Relaxed surfaces of SrPtO3 (Cmcm)

Miller indices refer to the conventional cell with roughly a = 3.2 Å, b = 10.3 Å, c = 7.6 Å. A slab's termination, or an adsorbate's site, needn't be the most stable one. Unless it was free, the lattice is the bulk crystal's, which may come from another functional.

A (130) slab (30 O, 10 Pt and 10 Sr atoms), relaxed in r2SCAN:
50
Lattice="7.0386 0 0 0 7.5597 0 0 0 25.958" pbc="T T F"
Sr 1.967 1.89 7.699
O 4.452 1.89 7.793
O 6.833 0.302 8.017
O 6.833 3.478 8.017
Pt 4.943 0.042 8.412
Pt 4.943 3.738 8.412
O 2.874 4.047 8.634
Sr 0.959 5.67 8.606
O 2.874 7.292 8.634
O 5.537 5.67 8.766
Sr 6.773 1.89 10.043
O 2.147 1.89 10.106
O 4.632 0.313 10.354
O 4.632 3.467 10.354
Pt 2.651 3.784 10.649
Pt 2.651 7.555 10.649
O 0.671 4.115 10.952
O 0.671 7.225 10.952
O 3.233 5.67 11.12
Sr 5.732 5.67 11.189
Sr 4.514 1.89 12.43
O 6.96 1.89 12.477
O 2.473 0.324 12.693
O 2.473 3.455 12.693
Pt 0.47 0 12.979
Pt 0.47 3.78 12.979
O 5.505 4.104 13.265
O 5.505 7.235 13.265
O 1.018 5.67 13.481
Sr 3.464 5.67 13.528
Sr 2.246 1.89 14.769
O 4.745 1.89 14.838
O 0.268 0.335 15.006
O 0.268 3.445 15.006
Pt 5.327 0.004 15.309
Pt 5.327 3.776 15.309
O 3.346 4.093 15.604
O 3.346 7.246 15.604
Sr 1.205 5.67 15.915
O 5.831 5.67 15.852
O 2.441 1.89 17.192
O 5.104 0.267 17.324
O 5.104 3.512 17.324
Sr 7.019 1.89 17.352
Pt 3.035 3.822 17.546
Pt 3.035 7.518 17.546
O 1.145 4.082 17.941
O 1.145 7.258 17.941
O 3.526 5.67 18.165
Sr 6.011 5.67 18.259

A (011) slab (24 O, 8 Pt and 8 Sr atoms), relaxed in r2SCAN:
40
Lattice="3.2054 0 0 0 12.7611 0 0 0 26.6976" pbc="T T F"
O 0 9.898 7.746
O 1.603 7.455 7.891
O 0 0.738 8.199
Sr 1.603 11.373 8.591
Pt 1.603 1.851 8.753
Pt 0 8.285 8.806
Sr 1.603 5.161 8.867
O 0 3.142 9.087
O 1.603 9.096 9.818
O 0 6.52 9.939
O 0 11.673 10.74
O 1.603 1.425 10.78
O 1.603 4.816 11.393
Sr 0 9.219 11.768
Pt 1.603 12.441 11.768
Sr 0 2.887 11.866
Pt 0 6.014 11.887
O 1.603 7.215 12.343
O 0 0.468 12.805
O 1.603 10.724 12.842
O 1.603 2.999 13.892
O 0 5.504 13.856
O 0 9.013 14.354
Sr 1.603 0.58 14.831
Pt 1.603 10.214 14.81
Pt 0 3.787 14.93
Sr 1.603 7.01 14.929
O 0 11.412 15.304
O 0 2.042 15.918
O 1.603 4.555 15.957
O 1.603 9.709 16.759
O 0 7.133 16.88
O 1.603 0.325 17.61
Sr 0 11.068 17.831
Pt 0 1.616 17.945
Pt 1.603 7.944 17.891
Sr 0 4.856 18.106
O 1.603 2.729 18.499
O 0 8.774 18.807
O 1.603 6.331 18.951

A (134) slab (42 O, 14 Pt and 14 Sr atoms), relaxed in r2SCAN:
70
Lattice="7.0386 0 0 1.7199 12.0346 0 0 0 26.5244" pbc="T T F"
Sr 6.608 1.323 7.419
O 0.519 3.37 7.479
O 1.679 0.564 8.114
Sr 2.825 2.899 8.109
O 5.025 4.221 8.785
Pt 7.105 4.637 8.931
O 1.983 5.057 8.991
O 1.865 10.403 8.964
O 5.063 1.45 9.053
Pt 3.724 11.154 9.263
Sr 4.165 6.48 9.768
O 3.899 9.211 9.854
O 6.587 6.276 9.961
O 6.821 3.306 10.334
O 2.862 2.501 10.422
Pt 4.839 2.95 10.367
Pt 1.961 9.011 10.358
O 4.988 11.661 10.596
Sr 7.482 11.761 10.595
O 7.06 8.856 10.747
Sr 1.924 4.624 11.443
O 4.364 4.608 11.437
O 1.964 7.209 11.366
Pt 6.99 7.101 11.744
O 0.713 0.652 11.767
Pt 2.695 1.112 11.856
O 4.695 1.591 11.939
O 2.68 9.745 12.116
Sr 5.177 9.672 12.086
O 4.985 7.064 12.191
O 6.844 5.318 12.778
Sr 6.754 2.771 12.888
O 2.178 2.675 12.994
O 7.219 10.91 13.158
Pt 4.849 5.302 13.262
Pt 2.19 11.319 13.262
O 4.199 11.728 13.367
O 7.52 7.929 13.53
Sr 2.944 7.832 13.636
O 2.853 5.285 13.746
O 4.713 3.539 14.333
Sr 4.521 0.931 14.438
O 7.018 0.859 14.408
O 5.003 9.012 14.585
Pt 7.003 9.491 14.668
Pt 2.708 3.503 14.78
O 1.947 9.951 14.758
O 5.334 5.996 15.088
Sr 7.774 5.98 15.081
O 0.695 3.394 15.158
O 2.638 1.747 15.777
Sr 3.935 10.877 15.93
O 6.43 10.977 15.929
O 6.836 8.102 16.102
Pt 0.698 1.592 16.167
O 2.877 7.297 16.19
Pt 4.859 7.654 16.157
O 3.111 4.328 16.563
O 5.799 1.392 16.67
Sr 5.532 4.123 16.756
Pt 7.694 11.484 17.261
O 7.715 5.546 17.533
O 4.635 9.153 17.471
O 0.794 0.2 17.56
Pt 2.593 5.967 17.593
O 4.673 6.382 17.739
Sr 6.873 7.704 18.416
O 8.019 10.039 18.41
O 2.141 7.234 19.045
Sr 3.09 9.28 19.106

A (012) slab (72 O, 24 Pt and 24 Sr atoms), relaxed in r2SCAN:
120
Lattice="6.4108 0 0 0 21.9074 0 0 0 26.0549" pbc="T T F"
Sr 0.005 2.227 7.947
O 4.811 8.562 7.906
Sr 4.808 13.324 7.916
O 1.606 8.52 7.959
O 1.624 19.315 8.405
O 4.787 19.317 8.397
O 1.521 3.995 8.523
O 4.889 3.984 8.519
Pt 3.206 20.58 8.649
Pt 0.009 9.544 8.678
Pt 3.204 9.543 8.678
O 4.808 15.608 8.746
Pt 0 20.536 8.663
O 1.56 21.837 8.661
O 4.851 21.837 8.657
O 1.603 15.745 8.814
O 4.811 10.774 9.134
O 1.604 10.666 9.244
Sr 4.809 6.423 9.299
Sr 3.214 17.392 9.322
Sr 6.402 17.383 9.317
Sr 1.599 6.429 9.37
O 3.231 13.473 9.676
O 6.386 13.474 9.675
O 3.227 8.125 10.107
O 6.385 8.123 10.093
O 0 2.323 10.322
O 3.205 2.339 10.304
Pt 1.615 3.603 10.446
Pt 4.796 3.602 10.445
Pt 1.603 14.519 10.368
Pt 4.808 14.525 10.455
O 3.208 4.882 10.559
O 6.407 4.893 10.597
O 3.209 20.743 10.624
O 6.408 20.747 10.634
O 0.017 15.594 11.117
O 3.189 15.593 11.119
Sr 1.617 0.59 11.25
Sr 3.198 11.45 11.211
Sr 0.008 11.451 11.212
Sr 4.794 0.59 11.255
O 1.601 18.292 11.261
O 4.81 18.284 11.27
O 1.603 13.129 11.936
O 1.603 7.04 12.001
O 4.807 7.04 12.005
O 4.808 13.137 11.968
Pt 0.002 19.319 12.041
Pt 3.204 19.317 12.038
Pt 3.206 8.323 12.106
Pt 6.409 8.32 12.09
O 1.601 9.62 12.174
O 4.809 9.623 12.167
O 1.619 3.517 12.515
O 4.791 3.519 12.514
O 1.605 20.366 12.813
O 4.807 20.357 12.826
Sr 1.602 16.227 12.974
Sr 4.809 16.261 12.99
Sr 3.206 5.288 13.081
Sr 6.41 5.254 13.064
O 3.204 1.149 13.242
O 0.001 1.157 13.229
O 0.017 17.996 13.541
O 3.189 17.997 13.54
O 3.208 11.895 13.881
O 6.41 11.892 13.888
Pt 1.602 13.191 13.949
Pt 1.605 2.198 14.017
Pt 4.806 2.196 14.014
Pt 4.81 13.194 13.965
O 0.001 14.474 14.05
O 0 8.377 14.087
O 3.205 8.385 14.119
O 3.206 14.474 14.054
O 3.207 3.223 14.794
O 6.409 3.231 14.785
Sr 1.61 10.065 14.844
Sr 4.8 10.063 14.843
Sr 0.014 20.925 14.8
Sr 3.191 20.924 14.805
O 1.619 5.922 14.936
O 4.791 5.921 14.938
O 1.599 0.771 15.431
O 4.811 0.768 15.421
O 1.6 16.633 15.496
O 4.812 16.621 15.458
Pt 0 6.99 15.6
Pt 0.012 17.913 15.61
Pt 3.193 17.912 15.609
Pt 3.205 6.996 15.687
O 4.808 19.192 15.733
O 1.604 19.176 15.751
O 1.581 13.39 15.948
O 4.834 13.392 15.962
O 1.578 8.041 16.379
O 4.833 8.041 16.38
Sr 1.595 4.122 16.733
Sr 4.817 4.132 16.738
Sr 3.21 15.086 16.685
O 3.204 10.849 16.811
Sr 6.41 15.092 16.756
O 6.407 10.741 16.921
O 3.205 5.77 17.241
O 0 5.907 17.309
Pt 1.602 0.935 17.406
Pt 4.808 0.979 17.392
Pt 1.604 11.971 17.377
Pt 4.799 11.971 17.377
O 3.248 21.585 17.394
O 6.368 21.585 17.398
O 3.287 17.519 17.532
O 6.33 17.531 17.536
O 0.021 2.197 17.658
O 3.184 2.2 17.65
Sr 0.001 8.191 18.139
O 3.202 12.995 18.096
O 6.408 12.952 18.149
Sr 4.803 19.288 18.108

A (111) slab (48 O, 16 Pt and 16 Sr atoms), relaxed in r2SCAN:
80
Lattice="5.3845 0 0 1.9082 16.3111 0 0 0 26.7462" pbc="T T F"
O 5.029 11.502 7.833
O 4.83 2.256 7.876
O 1.466 3.958 7.893
O 2.325 11.723 8.094
Pt 4.844 0.465 8.293
Sr 2.642 5.911 8.654
O 4.464 7.442 8.701
Sr 3.66 13.598 8.698
Sr 3.48 9.703 8.832
O 5.609 15.253 8.785
Pt 5.236 3.818 8.931
Sr 2.256 1.899 9.059
Pt 6.17 11.734 9.227
O 1.62 7.853 9.645
O 2.482 15.781 9.573
O 5.941 5.307 9.952
O 1.686 13.282 10.185
O 3.739 3.406 10.271
Pt 5.322 7.134 10.428
O 4.528 11.598 10.449
Pt 6.282 15.06 10.673
O 1.61 10.778 10.829
O 4.675 8.968 10.929
O 3.717 0.664 10.974
O 0.801 2.313 10.951
O 3.677 6.311 11.385
O 4.656 14.38 11.622
Sr 1.991 4.419 11.797
Sr 2.432 8.528 11.838
Pt 4.441 2.327 11.931
Sr 1.52 0.273 12.02
Pt 5.345 10.558 11.994
Sr 2.959 12.58 12.08
O 6.088 6.651 12.317
O 7.029 14.762 12.564
O 5.124 4.037 12.759
O 6.045 12.171 12.986
O 2.773 2.234 13.161
Pt 4.435 5.883 13.231
O 3.696 10.376 13.18
Pt 5.38 13.99 13.515
O 5.134 1.328 13.585
O 6.119 9.498 13.566
O 3.769 7.703 13.76
O 4.691 15.837 13.987
O 2.786 5.112 14.182
O 3.727 13.223 14.429
Sr 1.002 3.29 14.726
Sr 1.472 7.294 14.666
Pt 3.466 1.236 14.815
Pt 4.47 9.316 14.753
Sr 1.998 11.346 14.909
Sr 2.44 15.455 14.949
O 5.159 5.494 15.124
O 6.138 13.563 15.361
O 1.721 1.25 15.795
O 4.189 2.899 15.772
O 5.14 10.905 15.818
O 2.821 9.096 15.917
Pt 3.532 4.814 16.073
O 5.287 8.276 16.297
Pt 4.493 12.74 16.318
O 4.168 0.156 16.475
O 2.744 6.592 16.561
O 3.874 14.567 16.794
O 2.81 12.021 17.102
O 1.948 4.093 17.173
Pt 3.645 8.14 17.52
Sr 0.266 1.664 17.687
Pt 4.578 16.056 17.815
Sr 6.335 10.171 17.914
O 4.206 4.62 17.961
Sr 0.77 6.276 18.049
O 5.351 12.432 18.045
Sr 1.789 13.963 18.092
Pt 3.062 3.097 18.453
O 2.105 8.151 18.652
O 3.077 1.307 18.87
O 4.786 8.372 18.914
O 2.964 15.916 18.853

A (021) slab (36 O, 12 Pt and 12 Sr atoms), relaxed in r2SCAN:
60
Lattice="6.4108 0 0 1.6027 9.1418 0 0 0 28.1524" pbc="T T F"
O 1.388 7.4 8.319
O 5.019 7.41 8.319
Pt 6.413 8.735 8.347
O 6.16 1.045 8.447
O 3.449 1.041 8.45
Sr 1.593 2.58 8.743
Sr 4.788 3.07 8.918
O 3.195 5.066 8.913
O 6.426 4.995 9.029
Pt 1.581 6.044 9.763
Pt 4.834 6.058 9.76
O 3.209 7.066 10.579
O 6.411 6.987 10.704
O 3.179 2.488 10.775
O 6.435 2.485 10.777
Sr 1.612 9.031 10.891
Sr 4.8 9.037 10.893
O 1.626 4.878 11.465
O 4.784 4.857 11.45
Pt 1.606 2.929 11.988
Pt 4.805 2.901 11.984
O 1.601 0.926 12.408
O 4.81 0.904 12.402
Sr 3.21 5.919 12.97
Sr 6.408 5.891 12.992
O 3.219 3.34 13.198
O 6.397 3.342 13.198
O 1.604 7.932 13.229
O 4.807 7.933 13.229
Pt 3.204 8.911 14.076
Pt 6.412 8.902 14.076
O 3.207 0.738 14.923
O 6.409 0.739 14.923
O 1.617 5.33 14.954
O 4.795 5.331 14.954
Sr 1.606 2.78 15.16
Sr 4.804 2.752 15.182
O 6.413 7.745 15.745
O 3.204 7.767 15.751
Pt 6.408 5.742 16.164
Pt 3.209 5.77 16.168
O 3.23 3.815 16.702
O 6.387 3.793 16.687
Sr 1.593 8.782 17.261
Sr 4.817 8.776 17.26
O 1.603 1.685 17.449
O 1.579 6.187 17.375
O 4.834 6.183 17.377
O 4.804 1.605 17.573
Pt 3.18 2.614 18.392
Pt 6.432 2.628 18.39
O 1.588 3.676 19.124
O 4.818 3.606 19.24
Sr 3.225 5.601 19.235
Sr 6.421 6.092 19.41
O 1.854 7.626 19.705
O 4.564 7.63 19.702
O 2.994 1.261 19.833
O 6.625 1.271 19.833
Pt 3.204 9.078 19.805

A (131) slab (30 O, 10 Pt and 10 Sr atoms), relaxed in r2SCAN with the first 19 atoms held:
50
Lattice="7.0386 0 0 2.1896 7.9139 0 0 0 26.0709" pbc="T T F"
Pt 0.47 1.533 11.261
O 5.502 1.754 11.662
O 2.476 5.553 12.172
O 1.014 3.188 12.306
Sr 3.454 3.162 12.39
Pt 7.508 5.144 12.379
Sr 4.524 7.126 12.368
O 6.964 7.1 12.452
O 5.502 4.735 12.585
O 0.286 0.62 13.096
Pt 5.319 0.841 13.497
O 3.313 1.061 13.898
O 7.325 4.86 14.409
O 5.863 2.496 14.543
Sr 1.265 2.47 14.626
Pt 5.319 4.451 14.615
Sr 2.334 6.433 14.604
O 4.774 6.407 14.688
O 3.313 4.043 14.822
O 5.647 4.66 7.722
O 6.966 6.911 7.762
Sr 6.814 0.537 7.872
Sr 8.024 4.694 7.894
O 2.266 0.538 7.955
Pt 5.067 6.5 8.03
O 2.985 6.084 8.12
O 4.622 1.898 8.703
Pt 2.742 2.09 9.068
O 0.666 2.404 9.368
Sr 5.651 3.782 9.985
O 4.688 6.238 9.961
O 3.236 3.851 10.066
Pt 2.699 5.812 10.143
O 2.198 7.786 10.167
Sr 6.814 7.79 10.161
O 7.744 5.394 10.327
O 2.437 1.329 10.902
O 7.374 7.82 15.293
Pt 3.205 0.129 15.692
O 1.233 0.426 16.142
O 5.168 4.121 16.633
O 3.732 1.749 16.682
Pt 3.143 3.634 16.847
Sr 6.146 1.715 16.999
O 1.186 3.296 16.973
Sr 7.155 5.497 17.288
O 5.182 7.041 17.398
Pt 3.277 6.848 17.511
O 8.526 7.382 17.923
O 2.68 5.114 18.018

A (114) slab (42 O, 14 Pt and 14 Sr atoms), relaxed in r2SCAN:
70
Lattice="5.3845 0 0 -1.5681 14.3867 0 0 0 28.0306" pbc="T T F"
O 0.251 3.222 7.651
Sr 1.899 1.659 8.65
O 0.391 11.784 8.608
O 0.97 5.749 8.91
Pt -0.157 4.314 9.033
O 0.582 8.871 9.035
O 5.092 0.536 9.162
Sr 4.138 7.341 9.289
O 3.8 2.977 9.631
Pt 1.435 10.644 9.576
O 2.777 9.28 10.147
Sr -0.754 13.118 10.182
O 0.852 2.407 10.659
O 4.521 5.342 10.68
O 2.497 11.983 10.669
Pt 4.492 1.474 10.782
O 2.777 0.219 10.983
Pt 1.135 8.587 10.975
Sr 2.329 4.44 11.104
O 1.61 6.724 11.693
O -0.682 7.839 11.724
Sr 3.938 10.262 12.031
O 3.542 14.328 12.012
O 3.76 2.613 12.292
Pt 1.894 13.137 12.273
Pt -0.083 6.005 12.459
O 0.277 11.927 12.585
O 1.822 9.275 12.748
Sr 1.569 1.73 12.819
O 0.654 4.211 13.114
O 3.64 5.124 13.329
O 2.604 11.713 13.621
Sr 3.009 7.541 13.734
O 1.258 14.297 13.815
Pt 4.43 3.355 14.015
Pt 0.954 10.548 14.015
O 0.651 6.799 14.216
Sr -1.1 13.555 14.297
O -0.695 9.384 14.41
O -0.163 1.586 14.702
O 2.822 2.498 14.917
Sr 1.908 4.979 15.212
O 0.087 11.822 15.283
O 1.632 9.17 15.445
Pt 3.559 0.705 15.572
O -0.284 4.097 15.738
Pt 0.015 7.96 15.758
O 3.75 6.769 16.019
Sr 3.355 10.835 16
O 2.59 13.257 16.306
O 0.298 14.373 16.338
Sr 1.148 2.27 16.927
O 0.7 6.49 17.048
Pt 0.773 12.51 17.056
Pt 4.369 5.236 17.249
O 4.34 1.367 17.351
O 2.624 4.303 17.371
O -0.588 9.114 17.362
Sr 2.662 7.979 17.849
O -0.869 11.817 17.884
O -0.323 3.733 18.4
Pt 0.474 10.452 18.455
Sr 3.155 13.755 18.741
O 3.768 6.174 18.869
Pt 3.633 2.396 18.998
O 1.326 12.226 18.995
O 2.506 0.961 19.121
Sr 1.578 5.051 19.381
O 1.517 9.312 19.422
O 3.226 3.488 20.38

A (010) slab (36 O, 12 Pt and 12 Sr atoms), relaxed in r2SCAN:
60
Lattice="6.4108 0 0 0 7.5597 0 0 0 30.8558" pbc="T T F"
Sr 0.143 5.67 8.045
Sr 4.702 1.89 8.192
O 6.386 0.306 9.017
O 6.386 3.474 9.017
O 3.222 0.318 9.057
O 3.222 3.462 9.057
O 1.722 5.67 9.587
O 4.822 5.67 9.552
Pt 1.626 0.016 10.273
Pt 1.626 3.764 10.273
Pt 4.798 3.827 10.31
Pt 4.798 7.513 10.31
O 1.596 1.89 11.023
O 4.8 1.89 11.006
O 0.017 4.117 11.542
O 3.196 4.102 11.542
O 0.017 7.222 11.542
O 3.196 7.238 11.542
Sr 1.602 5.67 12.826
Sr 3.203 1.89 12.875
Sr 6.408 1.89 12.856
Sr 4.816 5.67 12.871
O 1.603 0.332 14.181
O 4.808 0.329 14.18
O 1.603 3.447 14.181
O 4.808 3.45 14.18
O 0.01 5.67 14.687
O 3.2 5.67 14.685
Pt 0 0 15.428
Pt 3.205 0 15.428
Pt 0 3.78 15.428
Pt 3.205 3.78 15.428
O 3.21 1.89 16.171
O 6.401 1.89 16.169
O 1.603 4.109 16.676
O 4.808 4.112 16.675
O 1.603 7.23 16.676
O 4.808 7.227 16.675
Sr 1.594 1.89 17.985
Sr 4.809 1.89 18.029
Sr 0.003 5.67 18
Sr 3.208 5.67 17.981
O 3.215 0.322 19.313
O 6.393 0.337 19.314
O 6.393 3.442 19.314
O 3.215 3.458 19.313
O 1.61 5.67 19.85
O 4.815 5.67 19.833
Pt 1.613 0.047 20.546
Pt 1.613 3.733 20.546
Pt 4.785 3.796 20.583
Pt 4.785 7.544 20.583
O 1.589 1.89 21.304
O 4.689 1.89 21.269
O 0.025 4.085 21.838
O 3.189 4.097 21.798
O 3.189 7.242 21.798
O 0.025 7.254 21.838
Sr 1.709 5.67 22.664
Sr 6.268 1.89 22.811

A (101) slab (42 O, 14 Pt and 14 Sr atoms), relaxed in r2SCAN:
70
Lattice="8.2112 0 0 0 10.2809 0 0 0 25.9861" pbc="T T F"
O 7.453 1.339 7.791
O 3.231 3.808 7.913
O 5.556 9.937 7.999
Sr 5.543 3.056 8.131
O 2.31 6.384 8.238
Pt 3.798 10.151 8.445
Sr 1.14 2.692 8.475
Pt 7.042 0.161 9.223
O 2.27 9.207 9.196
O 6.566 6.33 9.271
Pt 2.932 5.099 9.36
O 2.954 1.239 9.528
O 7.318 3.762 9.562
Sr 0.504 7.418 9.647
Sr 4.688 7.619 9.893
O 0.469 0.828 10.117
O 4.684 4.272 10.066
O 5.999 1.145 10.619
O 2.052 3.836 10.724
Pt 6.378 5.076 10.776
O 6.649 9.001 10.766
Pt 2.114 10.266 10.882
O 2.533 6.391 10.951
O 3.947 9.492 11.416
Sr 4.023 2.49 11.494
O 8.118 5.835 11.461
Sr 8.072 2.596 11.56
O 5.41 6.356 12.116
O 1.265 8.98 12.19
Pt 5.726 10.191 12.182
Pt 1.628 5.111 12.273
O 6.018 3.839 12.42
O 1.895 1.182 12.492
O 7.449 0.636 12.993
O 3.343 4.363 12.993
Sr 3.343 7.685 12.993
Sr 7.449 7.664 12.993
O 4.791 1.182 13.494
O 0.668 3.839 13.566
Pt 5.058 5.111 13.713
O 5.421 8.98 13.796
Pt 0.96 10.191 13.804
O 1.276 6.356 13.87
Sr 6.825 2.596 14.426
Sr 2.663 2.49 14.492
O 6.779 5.835 14.525
O 2.739 9.492 14.57
O 4.153 6.391 15.035
Pt 4.572 10.266 15.104
Pt 0.308 5.076 15.211
O 0.037 9.001 15.22
O 4.634 3.836 15.262
O 0.687 1.145 15.367
O 6.217 0.828 15.869
O 2.002 4.272 15.92
Sr 1.997 7.619 16.093
Sr 6.182 7.418 16.339
O 7.579 3.762 16.424
O 3.732 1.239 16.458
Pt 3.754 5.099 16.626
O 0.12 6.33 16.715
Pt 7.856 0.161 16.763
O 4.416 9.207 16.79
Sr 5.545 2.692 17.511
Pt 2.888 10.151 17.541
O 4.376 6.384 17.748
Sr 1.143 3.056 17.855
O 1.13 9.937 17.987
O 3.455 3.808 18.073
O 7.444 1.339 18.195

A (153) slab (48 O, 16 Pt and 16 Sr atoms), relaxed in r2SCAN with the first 30 atoms held:
80
Lattice="9.2813 0 0 1.4632 9.4074 0 0 0 26.6867" pbc="T T F"
Pt 2.48 0.901 11.301
Sr 5.176 3.261 11.289
Sr 1.248 7.949 11.313
O 3.798 8.284 11.64
O 4.432 1.005 11.854
O 6.893 5.072 11.98
Pt 7.576 7.013 12.014
O 8.258 8.954 12.048
O 9.256 3.614 12.175
O 2.073 5.742 12.389
Sr 8.512 1.358 12.739
Pt 1.927 3.718 12.727
Sr 4.622 6.077 12.715
O 1.781 1.693 13.066
O 3.879 3.821 13.28
Pt 5.559 0.422 13.441
O 6.339 7.889 13.407
O 6.242 2.363 13.475
O 8.702 6.431 13.601
O 1.519 8.558 13.815
Sr 4.069 8.894 14.142
Sr 7.959 4.174 14.166
Pt 1.373 6.534 14.154
O 1.227 4.51 14.493
O 3.325 6.638 14.707
O 4.323 1.298 14.833
Pt 5.005 3.239 14.867
O 5.688 5.18 14.902
O 8.149 9.247 15.028
O 8.783 1.968 15.242
O 0.675 0.701 7.797
O 3.147 4.394 7.837
O 7.456 0.227 8.031
O 9.842 6.687 7.971
O 5.087 6.587 8.159
Pt 10.515 8.416 8.236
Sr 2.55 2.133 8.291
Sr 7.529 6.622 8.329
Pt 4.902 4.59 8.615
O 4.848 2.657 8.866
Pt 8.703 1.396 9.133
O 6.886 4.53 9.051
O 9.342 3.288 9.269
O 2.595 7.369 9.292
O 3.181 0.097 9.548
Sr 1.729 5.139 9.615
Sr 5.674 0.485 9.797
Pt 4.495 7.513 9.855
O 4.29 5.521 10.241
O 6.487 7.563 10.365
O 7.42 2.211 10.575
Pt 8.111 4.155 10.604
O 8.777 6.115 10.607
O 0.551 0.846 10.788
O 2.612 2.923 10.947
Sr 2.029 2.353 15.583
Sr 7.449 6.99 15.55
Pt 10.077 9.366 15.585
O 9.979 7.339 15.948
O 1.26 0.016 16.117
O 5.292 7.924 16.101
O 3.768 4.118 16.336
Pt 4.482 6.132 16.295
O 6.099 2.651 16.496
O 8.273 4.764 16.623
Sr 5.397 0.309 17.048
Pt 8.13 2.781 17.01
Sr 1.492 5.162 17.09
O 7.967 0.783 17.346
O 0.739 2.899 17.486
O 3.288 7.104 17.64
Pt 3.737 9.051 17.716
O 5.673 5.705 17.875
O 7.764 7.629 18.052
Pt 7.681 5.695 18.261
O 3.385 0.971 18.387
Sr 5.041 3.546 18.411
Sr 10.097 8.128 18.525
O 7.459 3.683 18.687
O 9.51 5.892 18.959

A (152) slab (42 O, 14 Pt and 14 Sr atoms), relaxed in r2SCAN:
70
Lattice="9.2813 0 0 4.2308 8.5288 0 0 0 25.6548" pbc="T T F"
O 2.478 0.347 7.404
Sr 4.043 6.607 7.672
O 11.027 7.297 7.857
O 8.341 5.844 7.959
Pt 4.009 1.066 8.064
O 4.719 2.816 8.123
O 2.895 4.766 8.336
Pt 10.233 5.406 8.318
Sr 7.163 3.794 8.422
O 9.601 3.586 8.501
Sr 0.828 1.292 9.193
O 7.465 1.565 9.372
O 4.876 0.196 9.493
O 5.439 5.587 9.461
Pt 4.128 3.914 9.685
Pt 11.019 8.208 9.656
O 12.982 7.728 9.752
O 10.267 6.36 10.046
O 2.851 2.469 10.077
Sr 7.673 6.673 10.051
O 7.939 4.337 10.941
O 5.33 2.912 11.016
Sr 10.452 3.909 10.971
Pt 4.784 6.715 11.135
Pt 7.286 2.409 11.248
O 3.53 5.106 11.237
O 6.012 8.373 11.163
O 9.231 1.883 11.454
O 6.619 0.506 11.563
Sr 4.003 0.96 11.688
O 5.879 5.661 12.489
Sr 11.085 6.613 12.492
O 8.525 7.061 12.516
O 4.098 7.753 12.739
Pt 1.062 0.893 12.827
Pt 7.818 5.157 12.827
O 2.257 2.561 12.916
O 7.111 3.253 13.139
Sr 4.551 3.701 13.163
O 9.757 4.653 13.166
Sr 7.402 0.825 13.967
O 4.786 1.279 14.092
O 6.405 8.431 14.2
O 2.825 5.208 14.418
Pt 8.35 7.905 14.407
O 9.625 1.941 14.492
Pt 10.852 3.599 14.519
O 10.306 7.402 14.639
O 7.697 5.977 14.714
Sr 5.184 6.405 14.684
Sr 7.963 3.641 15.604
O 5.369 3.954 15.609
O 12.785 7.845 15.578
O 2.654 2.586 15.903
Pt 4.617 2.106 15.998
Pt 11.508 6.4 15.97
O 6.529 1.59 16.161
O 10.197 4.727 16.194
O 3.94 0.22 16.283
Sr 1.296 0.493 16.462
Sr 8.473 6.52 17.233
O 6.036 6.728 17.154
Pt 5.403 4.908 17.337
O 3.46 5.548 17.319
O 10.917 7.498 17.531
Pt 7.396 0.72 17.591
O 7.295 4.47 17.695
O 4.609 3.017 17.798
Sr 2.312 3.707 17.983
O 8.927 1.438 18.251
